Relaxed structures from a DFT study of the etch step *TaCl3 + *Cl → TaCl4(g) (the Ta is an adatom, and takes Cl from the terrace) on Ta(110) with 3.3 Cl per nm² on its terrace

They can include metastable forms and reference structures, such as a clean host or a free molecule. Learned potentials proposed many of the starting structures, and made any amorphous part.

A slab (Cl7Ta65), relaxed in r2SCAN+rVV10 with the first 32 atoms held:
72
Lattice="11.4097 0 0 -3.8032 10.7572 0 0 0 22.5" pbc="T T F"
Ta 0.951 1.345 6
Ta 3.803 1.345 6
Ta 6.656 1.345 6
Ta 9.508 1.345 6
Ta 0 4.034 6
Ta 2.852 4.034 6
Ta 5.705 4.034 6
Ta 8.557 4.034 6
Ta -0.951 6.723 6
Ta 1.902 6.723 6
Ta 4.754 6.723 6
Ta 7.606 6.723 6
Ta -1.902 9.412 6
Ta 0.951 9.412 6
Ta 3.803 9.412 6
Ta 6.656 9.412 6
Ta 0 0 8.329
Ta 2.852 0 8.329
Ta 5.705 0 8.329
Ta 8.557 0 8.329
Ta -0.951 2.689 8.329
Ta 1.902 2.689 8.329
Ta 4.754 2.689 8.329
Ta 7.606 2.689 8.329
Ta -1.902 5.379 8.329
Ta 0.951 5.379 8.329
Ta 3.803 5.379 8.329
Ta 6.656 5.379 8.329
Ta -2.852 8.068 8.329
Ta 0 8.068 8.329
Ta 2.852 8.068 8.329
Ta 5.705 8.068 8.329
Ta 6.668 1.327 10.63
Ta 9.518 1.338 10.588
Ta 0.946 1.352 10.636
Ta 3.807 1.351 10.635
Ta 5.72 4.024 10.593
Ta 8.579 4.029 10.631
Ta 1.894 6.729 10.599
Ta 7.603 6.717 10.636
Ta -1.914 9.422 10.638
Ta 6.647 9.414 10.637
Ta 0.004 4.028 10.671
Ta 2.839 4.042 10.674
Ta -0.959 6.714 10.684
Ta 4.742 6.733 10.673
Ta 0.958 9.424 10.684
Ta 3.811 9.411 10.67
Ta 8.674 0.016 12.909
Ta 2.795 0.076 12.881
Ta 4.784 2.618 12.851
Ta 10.484 2.575 12.909
Ta 6.734 5.374 12.851
Ta 0.991 5.472 12.864
Ta 2.777 8 12.864
Ta 8.465 8.097 12.881
Ta -3.792 10.75 12.878
Ta 5.736 0.021 13.002
Ta 7.666 2.647 12.961
Ta 1.877 2.673 12.95
Ta 9.501 5.343 13.004
Ta 3.762 5.409 12.994
Ta 0.001 8.066 13.007
Ta 5.709 8.097 12.951
Cl -0.094 4.12 14.74
Cl 3.701 9.463 14.74
Cl -1.623 7.15 14.818
Cl 0.328 9.904 14.818
Cl 3.451 3.632 14.93
Ta 6.027 3.805 14.903
Cl 5.333 6.286 14.932
Cl 7.844 2.523 15.658

A slab (Cl7Ta65), relaxed in r2SCAN+rVV10 with the first 32 atoms held:
72
Lattice="11.4097 0 0 -3.8032 10.7572 0 0 0 22.5" pbc="T T F"
Ta 0.951 1.345 6
Ta 3.803 1.345 6
Ta 6.656 1.345 6
Ta 9.508 1.345 6
Ta 0 4.034 6
Ta 2.852 4.034 6
Ta 5.705 4.034 6
Ta 8.557 4.034 6
Ta -0.951 6.723 6
Ta 1.902 6.723 6
Ta 4.754 6.723 6
Ta 7.606 6.723 6
Ta -1.902 9.412 6
Ta 0.951 9.412 6
Ta 3.803 9.412 6
Ta 6.656 9.412 6
Ta 0 0 8.329
Ta 2.852 0 8.329
Ta 5.705 0 8.329
Ta 8.557 0 8.329
Ta -0.951 2.689 8.329
Ta 1.902 2.689 8.329
Ta 4.754 2.689 8.329
Ta 7.606 2.689 8.329
Ta -1.902 5.379 8.329
Ta 0.951 5.379 8.329
Ta 3.803 5.379 8.329
Ta 6.656 5.379 8.329
Ta -2.852 8.068 8.329
Ta 0 8.068 8.329
Ta 2.852 8.068 8.329
Ta 5.705 8.068 8.329
Ta 3.803 1.355 10.645
Ta 9.534 1.357 10.624
Ta 0.001 4.028 10.646
Ta 5.717 4.024 10.591
Ta 8.564 4.024 10.598
Ta 2.854 4.056 10.63
Ta 1.874 6.71 10.618
Ta 7.612 6.716 10.633
Ta -1.903 9.418 10.648
Ta 6.639 9.404 10.614
Ta 0.944 1.347 10.665
Ta 6.669 1.324 10.656
Ta -0.96 6.717 10.662
Ta 4.734 6.738 10.695
Ta 0.963 9.43 10.673
Ta 3.808 9.409 10.66
Ta 2.779 8 12.845
Ta 2.826 0.041 12.94
Ta 8.654 0.005 12.883
Ta 4.805 2.625 12.858
Ta -0.892 2.673 12.909
Ta 1.896 2.811 12.933
Ta 9.469 5.276 12.938
Ta 0.904 5.425 12.87
Ta 6.729 5.367 12.85
Ta 8.527 8.061 12.877
Ta 7.571 10.653 12.918
Ta 5.707 0.016 13.029
Ta 7.69 2.671 12.984
Ta 3.717 5.387 12.998
Ta 0.015 8.139 13.003
Ta 5.758 8.109 12.961
Cl 1.139 1.175 14.739
Cl 3.68 9.48 14.729
Cl -1.345 6.906 14.768
Ta 6.027 3.811 14.915
Cl 5.305 6.313 14.9
Cl 0.341 9.883 14.89
Cl 3.5 3.635 14.977
Cl 7.818 2.492 15.671

A slab (Cl7Ta65), relaxed in r2SCAN+rVV10 with the first 32 atoms held:
72
Lattice="11.4097 0 0 -3.8032 10.7572 0 0 0 22.5" pbc="T T F"
Ta 0.951 1.345 6
Ta 3.803 1.345 6
Ta 6.656 1.345 6
Ta 9.508 1.345 6
Ta 0 4.034 6
Ta 2.852 4.034 6
Ta 5.705 4.034 6
Ta 8.557 4.034 6
Ta -0.951 6.723 6
Ta 1.902 6.723 6
Ta 4.754 6.723 6
Ta 7.606 6.723 6
Ta -1.902 9.412 6
Ta 0.951 9.412 6
Ta 3.803 9.412 6
Ta 6.656 9.412 6
Ta 0 0 8.329
Ta 2.852 0 8.329
Ta 5.705 0 8.329
Ta 8.557 0 8.329
Ta -0.951 2.689 8.329
Ta 1.902 2.689 8.329
Ta 4.754 2.689 8.329
Ta 7.606 2.689 8.329
Ta -1.902 5.379 8.329
Ta 0.951 5.379 8.329
Ta 3.803 5.379 8.329
Ta 6.656 5.379 8.329
Ta -2.852 8.068 8.329
Ta 0 8.068 8.329
Ta 2.852 8.068 8.329
Ta 5.705 8.068 8.329
Ta 6.662 1.332 10.634
Ta 9.529 1.346 10.635
Ta 5.708 4.026 10.601
Ta 8.562 4.031 10.612
Ta 2.852 4.059 10.621
Ta -0.949 6.72 10.637
Ta 1.907 6.713 10.62
Ta 7.609 6.716 10.628
Ta 0.965 9.414 10.626
Ta 6.651 9.395 10.602
Ta 0.953 1.341 10.663
Ta 3.803 1.347 10.655
Ta 0.006 4.014 10.702
Ta 4.738 6.735 10.675
Ta -1.895 9.422 10.689
Ta 3.815 9.41 10.672
Ta 8.652 0.008 12.929
Ta 4.802 2.603 12.893
Ta 1.956 2.768 12.892
Ta 9.459 5.347 12.878
Ta 6.723 5.402 12.866
Ta 2.769 8.017 12.924
Ta 8.539 8.018 12.943
Ta 0.053 8.07 12.85
Ta 5.749 8.117 12.922
Ta 7.536 10.67 12.884
Ta 1.89 10.756 12.898
Ta 2.917 0.023 12.996
Ta -0.903 2.608 13.006
Ta 7.654 2.688 12.967
Ta 3.721 5.4 12.985
Ta 0.937 5.464 12.963
Cl 0.99 1.286 14.723
Cl -0.531 4.452 14.815
Cl -1.378 8.952 14.781
Cl 3.457 9.672 14.757
Ta 6.031 3.866 14.931
Cl 5.261 6.377 14.881
Cl 3.495 3.684 14.976
Cl 7.865 2.582 15.641

A slab (Cl3Ta64), relaxed in r2SCAN+rVV10 with the first 32 atoms held:
67
Lattice="11.4097 0 0 -3.8032 10.7572 0 0 0 22.5" pbc="T T F"
Ta 0.951 1.345 6
Ta 3.803 1.345 6
Ta 6.656 1.345 6
Ta 9.508 1.345 6
Ta 0 4.034 6
Ta 2.852 4.034 6
Ta 5.705 4.034 6
Ta 8.557 4.034 6
Ta -0.951 6.723 6
Ta 1.902 6.723 6
Ta 4.754 6.723 6
Ta 7.606 6.723 6
Ta -1.902 9.412 6
Ta 0.951 9.412 6
Ta 3.803 9.412 6
Ta 6.656 9.412 6
Ta 0 0 8.329
Ta 2.852 0 8.329
Ta 5.705 0 8.329
Ta 8.557 0 8.329
Ta -0.951 2.689 8.329
Ta 1.902 2.689 8.329
Ta 4.754 2.689 8.329
Ta 7.606 2.689 8.329
Ta -1.902 5.379 8.329
Ta 0.951 5.379 8.329
Ta 3.803 5.379 8.329
Ta 6.656 5.379 8.329
Ta -2.852 8.068 8.329
Ta 0 8.068 8.329
Ta 2.852 8.068 8.329
Ta 5.705 8.068 8.329
Ta 6.644 1.349 10.644
Ta 3.795 1.356 10.633
Ta 9.503 1.362 10.621
Ta 2.86 4.039 10.61
Ta 5.703 4.04 10.649
Ta 8.551 4.041 10.623
Ta -0.944 6.721 10.643
Ta 1.906 6.704 10.613
Ta 4.761 6.727 10.647
Ta 7.606 6.714 10.621
Ta 6.651 9.403 10.638
Ta 0.947 1.337 10.693
Ta -0.005 4.03 10.664
Ta -1.9 9.42 10.703
Ta 0.959 9.411 10.663
Ta 3.805 9.412 10.68
Ta 5.693 0.019 12.896
Ta 8.592 0.087 12.909
Ta 4.731 2.672 12.892
Ta 7.585 2.728 12.862
Ta 10.387 2.69 12.914
Ta 1.949 2.75 12.919
Ta 3.826 5.349 12.862
Ta 0.976 5.407 12.872
Ta 6.668 5.416 12.888
Ta 9.504 5.355 12.853
Ta 0.037 8.035 12.895
Ta 2.8 7.964 12.919
Ta 8.505 8.004 12.94
Ta 5.751 8.056 12.895
Ta 7.516 10.701 12.931
Ta 2.944 0.065 12.951
Cl 0.601 1.604 14.738
Cl 3.576 9.558 14.71
Cl -1.503 9.133 14.751

A slab (Cl7Ta65), relaxed in r2SCAN+rVV10 with the first 32 atoms held:
72
Lattice="11.4097 0 0 -3.8032 10.7572 0 0 0 22.5" pbc="T T F"
Ta 0.951 1.345 6
Ta 3.803 1.345 6
Ta 6.656 1.345 6
Ta 9.508 1.345 6
Ta 0 4.034 6
Ta 2.852 4.034 6
Ta 5.705 4.034 6
Ta 8.557 4.034 6
Ta -0.951 6.723 6
Ta 1.902 6.723 6
Ta 4.754 6.723 6
Ta 7.606 6.723 6
Ta -1.902 9.412 6
Ta 0.951 9.412 6
Ta 3.803 9.412 6
Ta 6.656 9.412 6
Ta 0 0 8.329
Ta 2.852 0 8.329
Ta 5.705 0 8.329
Ta 8.557 0 8.329
Ta -0.951 2.689 8.329
Ta 1.902 2.689 8.329
Ta 4.754 2.689 8.329
Ta 7.606 2.689 8.329
Ta -1.902 5.379 8.329
Ta 0.951 5.379 8.329
Ta 3.803 5.379 8.329
Ta 6.656 5.379 8.329
Ta -2.852 8.068 8.329
Ta 0 8.068 8.329
Ta 2.852 8.068 8.329
Ta 5.705 8.068 8.329
Ta 3.782 1.318 10.6
Ta 9.518 1.347 10.644
Ta 0.964 1.359 10.634
Ta 6.67 1.355 10.637
Ta -0.011 4.038 10.644
Ta 2.829 3.996 10.621
Ta 5.731 4.062 10.606
Ta -0.958 6.703 10.619
Ta 4.777 6.742 10.574
Ta -1.905 9.405 10.64
Ta 3.794 9.42 10.649
Ta 8.567 4.024 10.715
Ta 1.883 6.734 10.67
Ta 7.606 6.702 10.665
Ta 0.96 9.408 10.698
Ta 6.662 9.418 10.669
Ta 2.823 0.012 12.831
Ta 4.74 2.685 12.792
Ta 3.835 5.406 12.761
Ta 4.778 10.742 12.841
Ta 0.101 0.098 12.949
Ta -0.888 2.666 12.901
Ta 0.908 5.396 12.901
Ta -0.125 7.978 12.94
Ta 5.66 8.003 12.899
Ta 8.546 8.038 12.894
Ta 5.82 0.029 12.982
Ta 7.62 2.596 13.019
Ta -1.883 5.451 12.964
Ta 2.848 8.125 12.963
Ta 1.94 2.623 13.136
Ta 6.56 5.421 13.085
Cl 6.846 9.274 14.718
Cl 9.105 3.712 14.794
Cl 1.074 9.246 14.766
Cl 2.588 6.139 14.921
Cl 5.847 1.994 15.049
Ta 4.253 4.074 15.009
Cl 2.216 2.912 15.646
Cl 6.244 5.319 15.649

A slab (Cl7Ta65), relaxed in r2SCAN+rVV10 with the first 32 atoms held:
72
Lattice="11.4097 0 0 -3.8032 10.7572 0 0 0 22.5" pbc="T T F"
Ta 0.951 1.345 6
Ta 3.803 1.345 6
Ta 6.656 1.345 6
Ta 9.508 1.345 6
Ta 0 4.034 6
Ta 2.852 4.034 6
Ta 5.705 4.034 6
Ta 8.557 4.034 6
Ta -0.951 6.723 6
Ta 1.902 6.723 6
Ta 4.754 6.723 6
Ta 7.606 6.723 6
Ta -1.902 9.412 6
Ta 0.951 9.412 6
Ta 3.803 9.412 6
Ta 6.656 9.412 6
Ta 0 0 8.329
Ta 2.852 0 8.329
Ta 5.705 0 8.329
Ta 8.557 0 8.329
Ta -0.951 2.689 8.329
Ta 1.902 2.689 8.329
Ta 4.754 2.689 8.329
Ta 7.606 2.689 8.329
Ta -1.902 5.379 8.329
Ta 0.951 5.379 8.329
Ta 3.803 5.379 8.329
Ta 6.656 5.379 8.329
Ta -2.852 8.068 8.329
Ta 0 8.068 8.329
Ta 2.852 8.068 8.329
Ta 5.705 8.068 8.329
Ta 9.514 1.332 10.648
Ta -0.013 4.039 10.646
Ta 2.842 4.011 10.576
Ta 5.692 4.001 10.604
Ta 8.557 4.019 10.641
Ta 4.781 6.759 10.62
Ta 7.621 6.754 10.602
Ta -1.902 9.419 10.642
Ta 0.966 9.425 10.619
Ta 3.798 9.423 10.643
Ta 6.644 9.394 10.638
Ta 0.947 1.338 10.668
Ta 6.672 1.339 10.714
Ta 3.827 1.351 10.66
Ta -0.946 6.72 10.7
Ta 1.881 6.738 10.667
Ta 3.796 5.348 12.762
Ta 6.654 5.401 12.795
Ta 2.881 0.027 12.878
Ta -0.931 2.671 12.85
Ta 1.945 2.75 12.899
Ta 0.913 5.346 12.936
Ta 2.813 8.107 12.898
Ta 8.521 8.086 12.87
Ta 0.032 8.211 12.938
Ta 4.795 10.709 12.904
Ta 7.71 2.709 13.02
Ta 9.535 5.276 12.978
Ta 7.548 10.629 12.95
Ta 1.845 10.713 12.962
Ta 4.681 2.767 13.076
Ta 5.768 8.054 13.141
Cl 1.172 1.191 14.718
Cl 7.132 0.941 14.792
Cl -1.273 7.01 14.752
Cl 2.578 6.271 14.872
Cl 7.659 4.554 15.043
Ta 5.182 5.385 15.008
Cl 4.652 3.095 15.642
Cl 5.515 7.697 15.653

A slab (Cl7Ta65), relaxed in r2SCAN+rVV10 with the first 32 atoms held:
72
Lattice="11.4097 0 0 -3.8032 10.7572 0 0 0 22.5" pbc="T T F"
Ta 0.951 1.345 6
Ta 3.803 1.345 6
Ta 6.656 1.345 6
Ta 9.508 1.345 6
Ta 0 4.034 6
Ta 2.852 4.034 6
Ta 5.705 4.034 6
Ta 8.557 4.034 6
Ta -0.951 6.723 6
Ta 1.902 6.723 6
Ta 4.754 6.723 6
Ta 7.606 6.723 6
Ta -1.902 9.412 6
Ta 0.951 9.412 6
Ta 3.803 9.412 6
Ta 6.656 9.412 6
Ta 0 0 8.329
Ta 2.852 0 8.329
Ta 5.705 0 8.329
Ta 8.557 0 8.329
Ta -0.951 2.689 8.329
Ta 1.902 2.689 8.329
Ta 4.754 2.689 8.329
Ta 7.606 2.689 8.329
Ta -1.902 5.379 8.329
Ta 0.951 5.379 8.329
Ta 3.803 5.379 8.329
Ta 6.656 5.379 8.329
Ta -2.852 8.068 8.329
Ta 0 8.068 8.329
Ta 2.852 8.068 8.329
Ta 5.705 8.068 8.329
Ta 3.782 1.32 10.604
Ta 0.967 1.365 10.633
Ta 6.668 1.35 10.641
Ta -0.012 4.037 10.639
Ta 2.828 3.996 10.621
Ta 5.733 4.055 10.607
Ta -0.96 6.708 10.619
Ta 4.77 6.74 10.573
Ta -1.914 9.413 10.643
Ta 3.792 9.425 10.648
Ta 9.518 1.344 10.652
Ta 8.567 4.021 10.714
Ta 1.88 6.737 10.665
Ta 7.605 6.702 10.662
Ta 0.952 9.408 10.7
Ta 6.656 9.421 10.663
Ta 4.731 2.686 12.798
Ta 3.828 5.396 12.764
Ta 2.822 0.025 12.875
Ta 0.1 0.111 12.94
Ta -0.896 2.677 12.897
Ta 0.894 5.405 12.893
Ta -0.132 7.99 12.943
Ta 5.655 8.002 12.891
Ta 8.527 8.04 12.867
Ta 2.862 8.115 12.929
Ta 4.778 10.741 12.882
Ta 5.81 0.01 12.978
Ta 7.622 2.582 13.014
Ta -1.887 5.455 12.961
Ta 1.937 2.632 13.142
Ta 6.553 5.431 13.091
Cl 6.616 9.444 14.707
Cl 9.089 3.724 14.789
Cl 0.586 9.612 14.754
Cl 2.547 6.233 14.87
Cl 5.863 2.017 15.045
Ta 4.247 4.073 15.011
Cl 2.179 2.987 15.654
Cl 6.23 5.33 15.653
